Relaxed surfaces of Bi2In3O8 (C2/m)

Miller indices refer to the conventional cell with roughly a = 11.6 Å, b = 6.6 Å, c = 5.5 Å, beta = 111.6°. A slab's termination, or an adsorbate's site, needn't be the most stable one. Unless it was free, the lattice is the bulk crystal's, which may come from another functional.

A (100) slab (4 Bi, 6 In and 16 O atoms), relaxed in RPBE:
26
Lattice="5.5772 0 0 0 6.6143 0 0 0 24.5923" pbc="T T F"
Bi 3.466 0 7.447
O 5.359 0 8.396
O 2.585 1.649 8.424
O 2.585 4.966 8.424
O 5.321 3.307 8.54
In 0.697 1.627 9.529
In 0.697 4.987 9.529
In 3.478 3.307 9.583
O 1.559 3.307 10.746
O 1.576 0 10.776
O 4.501 1.785 10.971
O 4.501 4.83 10.971
Bi 3.424 0 11.982
Bi 5.541 3.307 12.61
O 4.463 1.523 13.622
O 4.463 5.092 13.622
O 1.828 0 13.846
O 1.811 3.307 13.817
In 5.486 0 15.01
In 2.691 1.68 15.063
In 2.691 4.934 15.063
O 3.644 0 16.052
O 0.803 1.659 16.169
O 3.606 3.307 16.196
O 0.803 4.956 16.169
Bi 5.499 3.307 17.146

A (100) slab with N added as an adsorbate (4 Bi, 6 In, 1 N and 16 O atoms), relaxed in RPBE with the first 18 atoms held:
27
Lattice="5.5772 0 0 0 6.6143 0 0 0 24.5923" pbc="T T F"
Bi 3.466 0 6.197
O 5.359 0 7.146
O 2.585 1.649 7.174
O 2.585 4.966 7.174
O 5.321 3.307 7.29
In 0.697 1.627 8.279
In 3.478 3.307 8.333
In 0.697 4.987 8.279
O 1.576 0 9.526
O 1.559 3.307 9.496
O 4.501 1.785 9.721
O 4.501 4.83 9.721
Bi 3.424 0 10.732
Bi 5.541 3.307 11.36
O 4.463 1.523 12.372
O 4.463 5.092 12.372
O 1.828 0 12.596
O 1.811 3.307 12.567
In 5.484 0 13.736
In 2.702 1.679 13.801
In 2.702 4.935 13.801
O 3.649 0 14.779
O 0.817 1.647 14.929
O 3.619 3.307 14.946
O 0.818 4.969 14.929
Bi 5.517 3.308 15.864
N 5.506 3.308 17.95

A (100) slab with N added as an adsorbate (4 Bi, 6 In, 1 N and 16 O atoms), relaxed in RPBE with the first 18 atoms held:
27
Lattice="5.5772 0 0 0 6.6143 0 0 0 24.5923" pbc="T T F"
Bi 3.466 0 6.197
O 5.359 0 7.146
O 2.585 1.649 7.174
O 2.585 4.966 7.174
O 5.321 3.307 7.29
In 0.697 1.627 8.279
In 3.478 3.307 8.333
In 0.697 4.987 8.279
O 1.576 0 9.526
O 1.559 3.307 9.496
O 4.501 1.785 9.721
O 4.501 4.83 9.721
Bi 3.424 0 10.732
Bi 5.541 3.307 11.36
O 4.463 1.523 12.372
O 4.463 5.092 12.372
O 1.828 0 12.596
O 1.811 3.307 12.567
In 5.519 0 13.586
In 2.662 1.758 13.697
In 2.662 4.856 13.697
O 0.768 1.625 14.867
O 0.768 4.99 14.866
O 3.582 3.307 14.969
N 3.509 6.613 15.143
Bi 5.511 3.307 15.862
O 3.634 6.612 16.354

A (100) slab with O added as an adsorbate (4 Bi, 6 In and 17 O atoms), relaxed in RPBE with the first 18 atoms held:
27
Lattice="5.5772 0 0 0 6.6143 0 0 0 24.5923" pbc="T T F"
Bi 3.466 0 6.197
O 5.359 0 7.146
O 2.585 1.649 7.174
O 2.585 4.966 7.174
O 5.321 3.307 7.29
In 0.697 1.627 8.279
In 3.478 3.307 8.333
In 0.697 4.987 8.279
O 1.576 0 9.526
O 1.559 3.307 9.496
O 4.501 1.785 9.721
O 4.501 4.83 9.721
Bi 3.424 0 10.732
Bi 5.541 3.307 11.36
O 4.463 1.523 12.372
O 4.463 5.092 12.372
O 1.828 0 12.596
O 1.811 3.307 12.567
In 5.481 0 13.763
In 2.686 1.66 13.774
In 2.686 4.954 13.774
O 3.642 0 14.784
O 0.817 1.671 14.883
O 0.818 4.943 14.883
O 3.496 3.307 15.175
Bi 0.492 3.307 16.148
O 2.755 3.307 16.429

A (100) slab with O added as an adsorbate (4 Bi, 6 In and 17 O atoms), relaxed in RPBE with the first 18 atoms held:
27
Lattice="5.5772 0 0 0 6.6143 0 0 0 24.5923" pbc="T T F"
Bi 3.466 0 6.197
O 5.359 0 7.146
O 2.585 1.649 7.174
O 2.585 4.966 7.174
O 5.321 3.307 7.29
In 0.697 1.627 8.279
In 3.478 3.307 8.333
In 0.697 4.987 8.279
O 1.576 0 9.526
O 1.559 3.307 9.496
O 4.501 1.785 9.721
O 4.501 4.83 9.721
Bi 3.424 0 10.732
Bi 5.541 3.307 11.36
O 4.463 1.523 12.372
O 4.463 5.092 12.372
O 1.828 0 12.596
O 1.811 3.307 12.567
In 5.522 0.001 13.652
In 2.654 1.752 13.724
In 2.654 4.864 13.724
O 3.601 0.003 14.93
O 0.782 1.648 14.854
O 3.597 3.308 14.927
O 0.781 4.964 14.854
Bi 5.495 3.307 15.877
O 3.8 0.006 16.298

A (100) slab with O added as an adsorbate (4 Bi, 6 In and 17 O atoms), relaxed in RPBE with the first 18 atoms held:
27
Lattice="5.5772 0 0 0 6.6143 0 0 0 24.5923" pbc="T T F"
Bi 3.466 0 6.197
O 5.359 0 7.146
O 2.585 1.649 7.174
O 2.585 4.966 7.174
O 5.321 3.307 7.29
In 0.697 1.627 8.279
In 3.478 3.307 8.333
In 0.697 4.987 8.279
O 1.576 0 9.526
O 1.559 3.307 9.496
O 4.501 1.785 9.721
O 4.501 4.83 9.721
Bi 3.424 0 10.732
Bi 5.541 3.307 11.36
O 4.463 1.523 12.372
O 4.463 5.092 12.372
O 1.828 0 12.596
O 1.811 3.307 12.567
In 5.51 0.015 13.67
In 2.662 1.732 13.716
In 2.628 4.85 13.754
O 0.685 4.926 14.808
O 0.824 1.651 14.859
O 3.597 3.259 14.891
O 3.898 0.478 15.195
O 3.26 5.913 15.599
Bi 5.464 3.282 15.862

A (100) slab with Cl added as an adsorbate (4 Bi, 1 Cl, 6 In and 16 O atoms), relaxed in RPBE with the first 18 atoms held:
27
Lattice="5.5772 0 0 0 6.6143 0 0 0 24.5923" pbc="T T F"
Bi 3.466 0 6.197
O 5.359 0 7.146
O 2.585 1.649 7.174
O 2.585 4.966 7.174
O 5.321 3.307 7.29
In 0.697 1.627 8.279
In 3.478 3.307 8.333
In 0.697 4.987 8.279
O 1.576 0 9.526
O 1.559 3.307 9.496
O 4.501 1.785 9.721
O 4.501 4.83 9.721
Bi 3.424 0 10.732
Bi 5.541 3.307 11.36
O 4.463 1.523 12.372
O 4.463 5.092 12.372
O 1.828 0 12.596
O 1.811 3.307 12.567
In 5.522 0 13.619
In 2.666 1.753 13.692
In 2.666 4.862 13.692
O 0.806 1.628 14.866
O 3.611 3.307 14.933
O 0.806 4.985 14.865
O 3.612 0.001 14.957
Bi 5.531 3.307 15.847
Cl 3.681 0 16.676

A (001) slab (6 Bi, 9 In and 24 O atoms, net moment 0.7 μB), relaxed in r2SCAN with the first 13 atoms held:
39
Lattice="6.4954 0 0 -3.2477 5.778 0 0 0 28.3466" pbc="T T F"
O 3.248 1.711 12.274
O 0 1.724 12.352
In -1.682 3.094 12.717
In 1.682 3.094 12.717
O 0 4.463 13.082
O 3.248 4.477 13.16
Bi 0 0.474 14.407
O 1.476 2.577 14.824
O 5.019 2.577 14.824
In 0 4.125 15.24
O -1.476 5.673 15.655
O 1.476 5.673 15.655
Bi 3.248 1.998 16.072
O 3.248 0.198 6.807
O 3.248 5.229 7.578
In 1.651 0.984 7.714
In 4.844 0.984 7.714
O 0 2.221 8.039
O 3.248 2.371 8.495
Bi 3.248 4.237 9.414
O 1.382 0.325 9.827
O 5.114 0.325 9.827
In 0 2.006 10.185
O -1.534 3.565 10.582
O 1.534 3.565 10.582
Bi 0 5.706 11.079
O 3.248 3.742 17.408
O 0 3.795 17.418
In -1.693 5.155 17.764
In 1.693 5.155 17.764
O 3.248 0.742 18.076
O 0 0.792 18.148
Bi 0 2.532 19.417
O -1.54 4.78 19.926
O 1.54 4.78 19.926
In 3.248 0.53 20.182
O 1.909 2.092 20.656
O 4.586 2.092 20.656
Bi 3.248 3.799 21.031

A (31-1) slab (8 Bi, 12 In and 32 O atoms, net moment 1.1 μB), relaxed in r2SCAN:
52
Lattice="7.0569 0 0 0.4693 8.4659 0 0 0 26.5005" pbc="T T F"
O 2.31 0.219 7.354
O 5.339 0.845 7.835
In 3.449 1.817 7.816
O 1.841 3.238 7.894
O 4.685 3.525 8.027
Bi 6.806 2.53 8.513
In 3.115 4.781 8.589
Bi 6.274 7.359 8.578
O 1.427 6.075 8.856
O 4.243 6.537 9.171
In 2.557 7.904 9.226
O 0.199 0.535 9.586
O 3.137 1.229 9.941
O 6.808 3.642 10.379
O 2.842 4.286 10.721
In 0.951 5.392 10.844
O 6.409 6.917 10.815
O 2.254 7.164 11.34
In 0.086 0.048 11.65
Bi 3.278 2.369 11.687
Bi 4.303 6.154 11.718
O 5.322 1.314 12.024
O 1.247 1.778 12.444
In 6.545 3.105 12.421
O 4.59 4.006 12.744
O 0.508 4.896 12.866
O 4.498 7.218 13.635
O 7.473 8.108 13.757
In 5.048 0.543 14.08
O 3.29 1.87 14.057
O 6.272 2.334 14.476
Bi 1.259 1.279 14.813
Bi 0.703 5.96 14.783
In 4.451 3.6 14.85
O 2.752 4.95 15.161
O 5.654 5.197 15.685
In 4.055 6.722 15.656
O 2.164 7.828 15.779
O 4.785 0.006 16.122
O 1.4 2.419 16.559
O 4.337 3.113 16.915
In 2.449 4.21 17.274
O 0.764 5.577 17.329
O 3.58 6.039 17.644
Bi 5.789 4.755 17.923
In 1.891 7.333 17.912
Bi 4.788 1.118 17.988
O 6.909 0.123 18.474
O 2.696 0.41 18.606
In 1.088 1.831 18.685
O 6.255 2.803 18.666
O 2.227 3.429 19.147

A (22-1) slab (8 Bi, 12 In and 32 O atoms), relaxed in r2SCAN with the first 26 atoms held:
52
Lattice="6.6282 0 0 0.1504 10.7259 0 0 0 23.8446" pbc="T T F"
Bi 1.535 6.5 9.893
O 3.696 3.349 10.047
O 5.607 6.021 9.993
O 0.445 8.641 10.014
O 2.073 0.57 10.235
In 1.723 2.699 10.543
In 0 0 10.591
In 5.055 8.027 10.639
O 4.706 10.156 10.947
O 3.083 7.377 11.135
O 6.333 2.085 11.167
O 1.172 4.705 11.189
Bi 5.244 4.226 11.289
Bi 3.183 0.176 12.556
O 2.093 2.317 12.677
O 5.494 7.75 12.71
O 0.777 10.423 12.656
O 3.871 4.972 12.898
In 3.521 7.101 13.206
In 0.075 1.703 13.302
In 1.798 4.402 13.254
O 6.353 3.832 13.61
O 4.731 1.053 13.798
O 1.503 6.487 13.83
O 2.97 9.107 13.852
Bi 0.413 8.628 13.952
O 6.56 7.169 7.206
Bi 6.213 2.105 7.269
O 5.171 3.983 7.391
O 2.037 9.952 7.524
O 3.874 1.549 7.599
In 5.01 6.117 7.936
In 0.198 9.042 7.927
In 3.192 3.568 8.031
O 3.011 5.665 8.183
O 1.188 2.937 8.436
O 5.948 0.294 8.53
O 4.554 8.694 8.54
Bi 3.581 10.55 8.723
Bi 4.996 4.578 15.121
O 2.478 4.108 15.314
O 4.023 6.434 15.305
O 0.61 1.465 15.409
O 5.566 9.463 15.661
In 5.234 0.834 15.814
In 1.751 6.086 15.918
In 3.566 9.011 15.909
O 4.552 2.852 16.245
O 6.539 5.175 16.321
O 3.255 0.419 16.454
Bi 2.213 2.297 16.576
O 2.017 7.958 16.639

A (42-1) slab (10 Bi, 15 In and 40 O atoms, net moment 0.9 μB), relaxed in r2SCAN:
65
Lattice="7.0569 0 0 -2.0507 12.5215 0 0 0 24.3626" pbc="T T F"
Bi 3.638 2.221 7.368
O 1.23 1.709 7.583
O 4.861 3.93 7.719
O 5.489 1.168 7.848
O -0.103 10.943 7.826
O 4.345 7.842 7.89
O 4.147 10.735 7.862
In -0.264 3.083 7.962
In -1.665 12.377 7.975
O 0.85 4.81 8.076
In -1.274 9.259 8.109
O 0.587 8.065 8.325
Bi 2.107 10.237 8.571
Bi 0.715 6.348 9.384
O 3.496 2.356 9.487
In 4.577 4.257 9.859
O 2.8 5.695 9.921
In 4.101 7.494 9.913
O 5.761 6.021 10.028
O 0.141 0.071 10.107
In 5.221 1.014 10.051
O 6.349 2.866 10.066
O 1.995 11.783 10.085
O 2.581 8.968 10.219
O 5.501 9.136 10.255
Bi 1.392 2.058 10.841
O 0.901 6.855 11.49
Bi -1.761 10.77 11.551
O 4.25 4.223 11.96
O 4.794 1.089 12.122
O 3.754 7.199 12.113
O 1.291 3.714 12.241
In 2.492 5.459 12.16
In 2.017 8.662 12.181
In 1.541 11.866 12.203
O 0.28 10.126 12.25
O 1.834 0.581 12.403
Bi 5.795 6.555 12.811
O 3.132 10.47 12.873
Bi 4.692 2.746 13.522
O 5.59 8.189 14.108
O 1.453 8.357 14.144
O -0.265 1.937 14.297
In 0.863 3.79 14.312
O 5.944 4.732 14.256
O 2.038 5.542 14.278
O -1.727 11.304 14.335
In -0.067 9.831 14.449
O 1.234 11.63 14.442
In 1.507 0.547 14.503
O 2.588 2.448 14.875
Bi 3.319 10.977 14.979
Bi 1.926 7.088 15.791
O 3.446 9.26 16.037
In 5.307 8.066 16.254
O 3.183 12.515 16.287
In 6.348 1.721 16.401
In 5.699 4.948 16.388
O 0.596 3.636 16.515
O 4.137 6.382 16.537
O -0.114 6.59 16.501
O -0.311 9.483 16.473
O 1.223 0.874 16.643
O 4.855 3.094 16.78
Bi 2.446 2.582 16.994

A (42-1) slab (10 Bi, 15 In and 40 O atoms), relaxed in r2SCAN:
65
Lattice="7.0569 0 0 -2.0507 12.5215 0 0 0 25.9831" pbc="T T F"
Bi 1.154 9.74 7.594
O 3.031 9.085 8.365
O 2.005 2.092 8.703
O 1.601 5.171 8.676
O 0.548 8.126 8.723
O 0.495 11.378 8.716
O 4.772 2.553 8.831
O 3.337 12.227 8.815
In 2.499 7.073 8.875
In 3.615 0.771 8.978
In 3.23 3.904 8.964
Bi -0.103 1.683 9.363
O 4.214 5.909 9.373
Bi 3.617 10.572 10.196
O 0.217 0.028 10.798
In 0.948 5.062 10.813
O -1.311 9.518 10.83
In -0.057 11.339 10.814
O 0.054 3.166 10.919
In 0.33 8.156 10.893
O 2.092 6.905 10.959
O 3.26 0.506 11.055
O 2.947 4.183 11.11
O -0.74 6.308 11.054
O 1.58 9.964 11.093
Bi 4.311 5.914 11.52
Bi 3.288 2.21 12.45
O 3.768 10.791 12.626
O 4.148 7.519 12.846
O 4.863 4.336 12.869
In 0 0 12.992
O 5.416 1.421 13.01
In -0.341 3.189 13.007
In 5.347 9.333 12.977
O -0.41 11.1 12.973
O 0.858 5.003 13.137
O 0.143 8.185 13.114
O 1.238 1.73 13.357
Bi 1.718 10.312 13.533
Bi 0.695 6.608 14.463
O 3.426 2.558 14.89
O 5.746 6.214 14.929
O 2.059 8.338 14.873
O 1.746 12.016 14.929
O 2.914 5.617 15.024
In 4.676 4.366 15.09
O 4.952 9.355 15.064
In 5.064 1.182 15.169
O 6.317 3.004 15.153
In 4.058 7.46 15.17
O 4.789 12.493 15.185
Bi 1.39 1.95 15.787
O 0.792 6.612 16.61
Bi 5.109 10.838 16.62
In 1.777 8.618 17.019
In 1.391 11.751 17.005
In 2.507 5.448 17.108
O 1.669 0.294 17.169
O 0.234 9.969 17.152
O 4.511 1.143 17.267
O 4.458 4.396 17.26
O 3.405 7.351 17.307
O 3.001 10.43 17.28
O 1.975 3.436 17.618
Bi 3.852 2.782 18.389

A (11-1) slab (6 Bi, 9 In and 24 O atoms, net moment 0.7 μB), relaxed in r2SCAN with the first 16 atoms held:
39
Lattice="6.6282 0 0 -1.6476 6.8618 0 0 0 26.503" pbc="T T F"
O -0.295 1.698 10.948
O -1.021 5.781 11.393
Bi 1.535 6.261 11.487
Bi 5.244 3.624 11.89
O 1.172 4.104 11.985
O 2.093 1.325 12.429
In 0.075 0.518 12.767
O 3.083 6.588 12.972
O 3.871 3.687 13.663
In 1.798 3.023 13.77
O -0.275 2.36 13.876
O -1.135 6.321 14.568
In 3.521 5.529 14.773
O 1.503 4.722 15.11
O 2.424 1.942 15.555
Bi 4.981 2.423 15.649
O 3.847 2.854 7.34
Bi -0.406 3.402 7.433
Bi 3.742 0.773 7.85
O 5.865 1.361 8.083
O 5.211 5.049 8.33
In 3.234 4.316 8.684
O 1.191 3.711 8.837
O 2.132 0.839 9.33
O 2.952 6.274 9.464
In -1.544 6.861 9.524
O 3.639 3.303 10.456
In 1.675 2.522 10.622
O 4.489 0.313 16.017
Bi 0.484 6.623 16.031
O 3.828 4.366 16.626
In 1.787 3.589 17.02
O -0.195 2.75 17.127
O -1.057 6.782 17.376
O 1.447 5.625 17.696
In 3.535 6.104 17.864
In 0.426 1.49 18.837
O 2.078 2.554 18.77
O 5.509 0.419 19.46

A (112) slab (10 Bi, 15 In and 40 O atoms, net moment 0.9 μB), relaxed in r2SCAN:
65
Lattice="6.6282 0 0 2.0609 13.3268 0 0 0 24.8696" pbc="T T F"
O 6.271 12.96 7.003
In 5.758 11.079 7.705
O 2.327 4.498 7.879
O 5.076 9.125 7.933
O 0.511 0.877 7.952
O 5.726 3.141 8.134
Bi 5.089 0.98 8.283
In 1.318 2.76 8.282
Bi 4.693 5.021 8.251
O 7.56 10.299 8.402
In 6.951 8.287 8.7
O 3.314 1.853 8.916
O 6.443 6.232 8.938
O 2.306 7.623 9.229
In 1.745 5.587 9.633
O 5.063 11.489 9.691
O 7.511 13.119 9.939
Bi 3.818 9 10.073
O 3.902 4.904 10.242
O 1.385 3.432 10.322
In 7.058 10.96 10.387
Bi 3.61 12.978 10.408
O 6.459 8.92 10.71
O 2.549 10.764 10.81
In 3.404 2.844 10.92
O 5.413 2.442 11.544
O 2.956 0.83 11.553
O 1.545 5.978 11.757
In 4.984 0.398 11.951
O 4.209 7.676 12.004
Bi 6.989 3.714 12.389
In 3.596 5.69 12.435
O 6.772 11.602 12.42
O 2.481 13.104 12.449
Bi 6.831 7.666 12.481
O 2.983 3.703 12.866
In 2.208 10.981 12.918
O 5.647 5.402 13.112
O 1.779 8.938 13.325
O 4.236 10.549 13.316
In 3.788 8.535 13.95
O 4.643 0.616 14.059
O 0.733 2.459 14.159
In 0.134 0.42 14.483
O 5.807 7.947 14.547
Bi 5.643 11.728 14.461
O 3.29 6.475 14.628
Bi 3.374 2.38 14.797
O 8.37 11.587 14.93
In 5.447 5.793 15.237
O 4.189 13.218 15.179
O 4.886 3.757 15.64
O 7.377 5.147 15.931
O 3.878 9.526 15.954
In 6.869 3.093 16.17
O 6.26 1.081 16.468
Bi 2.499 6.359 16.619
In 5.873 8.619 16.587
Bi 2.103 10.399 16.587
O 1.466 8.238 16.735
O 2.116 2.254 16.937
O 6.681 10.502 16.917
O 4.865 6.881 16.991
In 1.434 0.3 17.164
O 2.982 11.747 17.867

A (11-2) slab (10 Bi, 15 In and 40 O atoms, net moment 0.9 μB), relaxed in r2SCAN with the first 26 atoms held:
65
Lattice="6.6282 0 0 1.5351 11.4815 0 0 0 27.8843" pbc="T T F"
O 8.064 11.315 11.8
In 1.873 0.645 11.896
O 3.891 1.52 11.874
Bi 7.042 3.858 12.206
O 2.97 4.272 12.467
O 7.405 6.049 12.524
Bi 3.333 6.462 12.785
O 6.484 8.8 13.117
In 1.874 9.675 13.095
O 3.846 10.487 13.191
O 1.523 1.96 13.598
In 3.596 2.617 13.739
O 5.669 3.274 13.881
O 4.881 6.229 14.288
In 6.853 7.04 14.384
O 2.243 7.915 14.362
Bi 5.394 10.253 14.693
O 4.222 0.962 15.011
O 7.95 10.667 14.955
Bi 6.779 1.376 15.273
O 3.301 3.714 15.604
In 5.319 4.589 15.583
O 7.292 5.4 15.679
O 6.504 8.355 16.086
In 1.948 9.012 16.227
O 4.021 9.669 16.368
Bi 5.537 2.472 7.383
O 1.123 3.022 7.583
O 5.712 4.608 7.735
Bi 1.36 5.185 7.903
O 6.399 0.851 8.513
In 1.766 1.427 8.795
O 3.84 2.068 8.791
O 2.988 4.963 9.315
In 5.037 5.59 9.44
O 7.001 6.413 9.376
Bi 3.854 8.966 9.835
O 3.844 11.165 9.964
O 5.933 9.398 10.232
Bi 5.006 0.11 10.343
O 1.506 2.405 10.647
In 3.479 3.276 10.612
O 5.441 4.008 10.732
O 4.71 7.098 10.902
In 6.85 7.693 11.153
O 2.287 8.51 11.298
O 1.645 1.121 16.734
O 5.649 2.9 16.937
In 3.633 1.958 16.961
Bi 2.213 5.105 17.135
O 4.764 5.815 17.332
O 2.552 7.21 17.423
Bi 5.098 7.879 17.644
O 1.752 10.03 18.117
In 3.623 10.956 18.116
O 3.283 3.698 18.307
O 3.764 0.509 18.398
O 0.773 4.842 18.57
In 5.353 4.101 18.678
O 6.586 7.624 19.023
O 4.092 8.967 19.088
In 2.01 8.339 19.298
In 7.041 5.974 20.393
O 5.522 4.727 20.584
O 1.957 7.104 20.88

A (11-1) slab (6 Bi, 9 In and 24 O atoms, net moment 0.6 μB), relaxed in r2SCAN:
39
Lattice="6.6282 0 0 -1.6476 6.8618 0 0 0 26.5442" pbc="T T F"
Bi 4.973 3.461 7.62
O 0.307 4.439 7.725
O 1.945 1.344 7.763
O 4.357 5.539 7.953
In -0.359 6.389 8.161
In 1.445 2.957 8.957
O 3.517 3.444 9.244
O 6.03 2.447 9.283
In 3.606 5.438 10.03
O -1.01 6.232 10.207
O 1.46 4.814 10.46
O 2.239 1.786 10.936
Bi 4.88 2.391 11.125
O 4.538 0.119 11.376
Bi 0.563 6.599 11.519
O 3.818 4.379 11.995
In 1.838 3.493 12.211
O -0.121 2.792 12.546
O -0.874 6.651 13.226
O 1.437 5.442 13.318
In 3.596 6.047 13.272
O 2.332 2.44 13.998
In 0.373 1.739 14.333
O 5.021 0.852 14.549
Bi 0 5.495 15.025
O 4.302 5.112 15.168
Bi 3.959 2.84 15.419
O -0.028 3.446 15.608
O 0.751 0.418 16.085
O 1.574 5.862 16.338
In 3.586 6.655 16.514
O 5.323 1.787 17.3
O 2.81 2.785 17.261
In 0.766 2.275 17.587
In 0.923 5.704 18.383
O 2.835 6.554 18.591
O 1.905 0.793 18.82
O 0.266 3.888 18.781
Bi 3.866 1.771 18.924

A (110) slab (4 Bi, 6 In and 16 O atoms, net moment 2 μB), relaxed in r2SCAN:
26
Lattice="5.4498 0 0 -2.1867 6.2571 0 0 0 24.4093" pbc="T T F"
O 4.199 0.374 7.467
O 1.376 3.342 7.538
Bi 3.228 2.4 7.944
In 0.597 5.181 8.067
O -1.322 4.463 8.475
O 1.842 0.883 8.839
In 5.389 -0.001 9.298
O 4.276 1.88 9.865
O 1.402 5.252 10.085
In 2.662 0.799 10.886
Bi -0.041 3.595 11.082
O -1.328 5.943 11.261
O 1.732 2.558 11.681
O 3.717 0.813 12.728
O -0.859 3.686 13.148
Bi 3.304 6.033 13.327
In 2.788 2.572 13.523
O 1.861 4.377 14.324
O 1.173 1.492 14.544
In 0.06 3.372 15.112
O 3.607 2.488 15.57
O -0.864 5.165 15.934
In 2.666 4.448 16.342
Bi 2.222 0.971 16.465
O 4.074 0.029 16.871
O 1.251 2.997 16.943
